Relaxed point defects in Th7Ni2O12 (P-3m1)

Each is one defect in a periodic cell, named by the atoms that it adds and removes. Nearby atoms may have rearranged, and its site needn't be the most stable one. Unless it was free, the lattice is the bulk crystal's, which may come from another functional.

One O vacancy (Ni14O83Th49), relaxed in r2SCAN:
146
Lattice="7.9156 6.8551 0 -9.8944 3.4275 0 1.9789 -3.4275 23.6139" pbc="T T T"
Th 0 0.001 0.001
Th -5.938 3.427 0.001
Th -1.979 3.427 0.001
Th 1.98 3.427 0.001
Th -3.958 6.856 0.001
Th 0.001 6.855 0.001
Th 3.958 6.855 -0.001
O -3.958 2.285 0.808
O 0 2.285 0.809
O -5.937 5.713 0.809
O -1.979 5.713 0.808
O 1.98 5.712 0.808
O 5.937 5.713 0.808
O 0 9.14 0.809
O 0 0 2.427
O -5.937 3.427 2.427
O -1.979 3.427 2.426
O 1.979 3.427 2.427
O -3.958 6.855 2.426
O 0 6.855 2.426
O 3.958 6.855 2.426
Th -3.959 2.285 3.24
Th 0 2.285 3.239
Th -5.936 5.713 3.239
Th -1.979 5.713 3.239
Th 1.98 5.713 3.24
Th 5.937 5.713 3.239
Th 0 9.139 3.24
O -1.98 1.143 4.047
O 1.979 1.142 4.047
O -3.958 4.57 4.046
O 0.001 4.57 4.047
O 3.958 4.57 4.047
O -1.979 7.998 4.046
O 1.979 7.997 4.047
O -7.914 2.283 5.668
O -3.961 2.284 5.668
O 0 2.285 5.665
O 3.959 2.285 5.666
O -1.979 5.713 5.665
O 1.98 5.715 5.668
O 5.937 5.712 5.666
Th -1.978 1.143 6.477
Th 1.979 1.143 6.477
Th -3.958 4.572 6.48
Th 0 4.57 6.476
Th 3.96 4.57 6.48
Th -1.98 7.996 6.48
Th 1.979 7.998 6.482
O 0.001 0 7.29
O -5.939 3.431 7.299
O -1.98 3.427 7.29
O 1.979 3.429 7.29
O -3.958 6.855 7.299
O -0.002 6.851 7.299
O 3.962 6.856 7.299
O -5.937 1.143 8.903
O -1.963 1.148 8.902
O 1.966 1.153 8.902
O -3.949 4.564 8.899
O -0.003 4.553 8.902
O 3.948 4.565 8.899
O -1.978 8.008 8.899
Th 0.003 -0.004 9.726
Th -5.934 3.432 9.737
Th -1.984 3.427 9.726
Th 1.981 3.432 9.726
Th 5.937 3.428 9.749
Th -0.005 6.855 9.737
Th 3.961 6.851 9.737
Ni 3.973 2.243 11.525
Ni -7.897 2.307 11.524
Ni -3.948 2.258 11.524
Ni -1.95 5.747 11.525
Ni 1.951 5.718 11.524
Ni 5.893 5.72 11.525
Ni 0 2.285 11.614
Ni -5.937 1.142 12.093
Ni -1.965 1.143 12.107
Ni 1.972 1.154 12.107
Ni 3.929 4.547 12.109
Ni -3.923 4.557 12.109
Ni -0.006 4.558 12.107
Ni 7.91 4.607 12.109
Th -0.002 -0.077 13.844
Th -2.045 3.468 13.844
Th 2.047 3.464 13.844
Th -3.958 0.004 13.887
Th -5.94 3.425 13.887
Th 5.937 3.428 13.875
Th 0.004 6.853 13.887
O 1.992 -1.148 14.723
O -3.97 2.276 14.723
O 3.97 2.273 14.718
O -1.975 5.729 14.718
O 1.977 5.727 14.723
O 5.921 5.708 14.718
O -3.958 -0.001 16.333
O -0.003 0.046 16.277
O 3.959 0 16.333
O -1.938 3.407 16.277
O 1.94 3.402 16.277
O 5.937 3.428 16.326
O -0.001 6.856 16.333
Th -1.983 -1.14 17.129
Th 1.981 -1.136 17.134
Th -3.953 2.28 17.134
Th 3.957 2.28 17.129
Th -1.975 5.715 17.129
Th 1.972 5.711 17.134
Th 0 2.285 17.172
O -5.937 1.143 17.944
O -3.943 4.562 17.935
O 3.943 4.561 17.935
O 7.915 4.587 17.935
O -1.976 1.144 17.954
O 1.976 1.145 17.954
O 0 4.566 17.954
O -1.985 -1.146 19.561
O 1.98 -1.142 19.566
O -3.958 2.284 19.566
O 0 2.285 19.558
O 3.964 2.281 19.561
O -1.978 5.72 19.561
O 1.978 5.713 19.566
Th -0.002 -2.283 20.372
Th -5.937 1.143 20.373
Th -1.984 1.14 20.38
Th 1.984 1.14 20.38
Th 5.939 1.143 20.372
Th 0 4.576 20.38
Th 3.957 4.567 20.372
O -3.958 -0.001 21.184
O -0.002 0.002 21.182
O 3.959 0.001 21.184
O -1.977 3.428 21.182
O 1.979 3.425 21.182
O 5.937 3.428 21.183
O -0.001 6.856 21.184
O 0 -2.284 22.8
O -5.937 1.142 22.802
O -1.98 1.143 22.803
O 1.979 1.141 22.803
O 5.938 1.142 22.8
O 0.001 4.571 22.803
O 3.957 4.569 22.8
